Relaxed crystal structures

TaWSi4 (P4/mmm), relaxed in r2SCAN:
{"group": "P4/mmm", "cell": {"a": 3.236, "c": 7.98}, "sites": [["Ta", "1a", 0, 0, 0], ["W", "1d", 0.5, 0.5, 0.5], ["Si", "2g", 0, 0, 0.3367], ["Si", "2h", 0.5, 0.5, 0.1706]]}

TaWSi4 (P4/mmm), relaxed in r2SCANh:
{"group": "P4/mmm", "cell": {"a": 3.227, "c": 7.969}, "sites": [["Ta", "1a", 0, 0, 0], ["W", "1d", 0.5, 0.5, 0.5], ["Si", "2g", 0, 0, 0.3369], ["Si", "2h", 0.5, 0.5, 0.1706]]}

TaMo2Si6 (I4/mmm), relaxed in r2SCAN:
{"group": "I4/mmm", "cell": {"a": 3.22, "c": 23.822}, "sites": [["Ta", "2a", 0, 0, 0], ["Mo", "4e", 0, 0, 0.3319], ["Si", "4e", 0, 0, 0.1134], ["Si", "4e", 0, 0, 0.222], ["Si", "4e", 0, 0, 0.4426]]}

TaW2Si6 (I4/mmm), relaxed in r2SCAN:
{"group": "I4/mmm", "cell": {"a": 3.226, "c": 23.778}, "sites": [["Ta", "2a", 0, 0, 0], ["W", "4e", 0, 0, 0.3319], ["Si", "4e", 0, 0, 0.1131], ["Si", "4e", 0, 0, 0.2221], ["Si", "4e", 0, 0, 0.4428]]}

VW2Si6 (I4/mmm), relaxed in r2SCAN:
{"group": "I4/mmm", "cell": {"a": 3.181, "c": 23.358}, "sites": [["V", "2a", 0, 0, 0], ["W", "4e", 0, 0, 0.3337], ["Si", "4e", 0, 0, 0.1089], ["Si", "4e", 0, 0, 0.2215], ["Si", "4e", 0, 0, 0.4471]]}

W2GeSi3 (P4mm), relaxed in r2SCAN:
{"group": "P4mm", "cell": {"a": 3.239, "c": 7.905}, "sites": [["W", "1a", 0, 0, 0], ["W", "1b", 0.5, 0.5, 0.5088], ["Ge", "1b", 0.5, 0.5, 0.1702], ["Si", "1a", 0, 0, 0.3484], ["Si", "1a", 0, 0, 0.6728], ["Si", "1b", 0.5, 0.5, 0.8378]]}

TaW2Si6 (C222), relaxed in r2SCAN:
{"group": "C222", "cell": {"a": 4.677, "b": 8.044, "c": 6.538}, "sites": [["Ta", "2b", 0.5, 0, 0], ["W", "4k", 0.25, 0.25, 0.335], ["Si", "4g", 0, 0.162, 0], ["Si", "8l", 0.2418, 0.9186, 0.3343]]}

Ta2W3Si10 (I4/mmm), relaxed in r2SCAN:
{"group": "I4/mmm", "cell": {"a": 3.23, "c": 39.738}, "sites": [["W", "2a", 0, 0, 0], ["W", "4e", 0, 0, 0.201], ["Ta", "4e", 0, 0, 0.3995], ["Si", "4e", 0, 0, 0.0662], ["Si", "4e", 0, 0, 0.1346], ["Si", "4e", 0, 0, 0.2667], ["Si", "4e", 0, 0, 0.332], ["Si", "4e", 0, 0, 0.4672]]}

TaWSi4 (P4/nmm), relaxed in r2SCAN:
{"group": "P4/nmm", "origin": 2, "cell": {"a": 3.235, "c": 15.968}, "sites": [["Ta", "2c", 0.25, 0.25, 0.1279], ["W", "2c", 0.25, 0.25, 0.6218], ["Si", "2c", 0.25, 0.25, 0.9587], ["Si", "2c", 0.25, 0.25, 0.7871], ["Si", "2c", 0.25, 0.25, 0.296], ["Si", "2c", 0.25, 0.25, 0.4584]]}

Ta2W3Si10 (C2/m), relaxed in r2SCAN:
{"group": "C2/m", "cell": {"a": 4.599, "b": 22.513, "c": 4.619, "beta": 120.09}, "sites": [["W", "2a", 0, 0, 0], ["W", "4h", 0, 0.1006, 0.5], ["Ta", "4g", 0, 0.2024, 0], ["Si", "4i", 0.3295, 0, 0.664], ["Si", "8j", 0.3312, 0.1003, 0.1637], ["Si", "8j", 0.3367, 0.1996, 0.6521]]}

Ta2W3Si10 (C2/m), relaxed in r2SCAN:
{"group": "C2/m", "cell": {"a": 8.563, "b": 3.231, "c": 15.195, "beta": 99.33}, "sites": [["W", "2a", 0, 0, 0], ["Ta", "4i", 0.1999, 0, 0.2006], ["W", "4i", 0.401, 0, 0.402], ["Si", "4i", 0.7316, 0, 0.0655], ["Si", "4i", 0.9347, 0, 0.2696], ["Si", "4i", 0.465, 0, 0.1319], ["Si", "4i", 0.1327, 0, 0.4669], ["Si", "4i", 0.6691, 0, 0.3354]]}

Ta2W3Si10 (C2/m), relaxed in r2SCAN:
{"group": "C2/m", "cell": {"a": 12.108, "b": 4.574, "c": 7.924, "beta": 109.08}, "sites": [["W", "2a", 0, 0, 0], ["Ta", "4i", 0.5995, 0, 0.7997], ["W", "4i", 0.2, 0, 0.5998], ["Si", "4i", 0.2005, 0, 0.2688], ["Si", "4i", 0.3988, 0, 0.5339], ["Si", "4i", 0.8001, 0, 0.0665], ["Si", "4i", 0, 0, 0.3331], ["Si", "4i", 0.3998, 0, 0.8668]]}
